Relaxed crystal structures

BaIr2Sb2 (P21/m), relaxed in r2SCAN:
{"group": "P2_1/m", "cell": {"a": 4.767, "b": 4.687, "c": 10.411, "beta": 91.73}, "sites": [["Ba", "2e", 0.2408, 0.25, 0.2496], ["Ir", "2e", 0.2604, 0.25, 0.6195], ["Ir", "2e", 0.8128, 0.25, 0.0061], ["Sb", "2e", 0.2926, 0.25, 0.8804], ["Sb", "2e", 0.7528, 0.25, 0.5012]]}

KBaIr (P-3m1), relaxed in r2SCAN:
{"group": "P-3m1", "cell": {"a": 4.424, "c": 16.762}, "sites": [["K", "2d", "1/3", "2/3", 0.1197], ["Ba", "2c", 0, 0, 0.3753], ["Ir", "2d", "1/3", "2/3", 0.5]]}

Ba3IrIn (P21/c), relaxed in r2SCAN:
{"group": "P2_1/c", "cell": {"a": 11.086, "b": 6.093, "c": 11.814, "beta": 99.19}, "sites": [["Ba", "4e", 0.0263, 0.0817, 0.1542], ["Ba", "4e", 0.252, 0.0063, 0.4462], ["Ba", "4e", 0.4123, 0.5194, 0.649], ["Ir", "4e", 0.0659, 0.5748, 0.0879], ["In", "4e", 0.2682, 0.5068, 0.251]]}

Ba3IrIn (Pnma), relaxed in r2SCAN:
{"group": "Pnma", "cell": {"a": 14.084, "b": 4.207, "c": 14.389}, "sites": [["Ba", "4c", 0.6093, 0.25, 0.0878], ["Ba", "4c", 0.7036, 0.25, 0.3391], ["Ba", "4c", 0.8911, 0.25, 0.1212], ["Ir", "4c", 0.7668, 0.75, 0.2036], ["In", "4c", 0.9146, 0.75, 0.323]]}

KBaIr (P4/nmm), relaxed in r2SCAN:
{"group": "P4/nmm", "origin": 2, "cell": {"a": 4.335, "c": 13.624}, "sites": [["K", "2c", 0.25, 0.25, 0.8552], ["Ba", "2c", 0.25, 0.25, 0.3965], ["Ir", "2c", 0.25, 0.25, 0.6323]]}
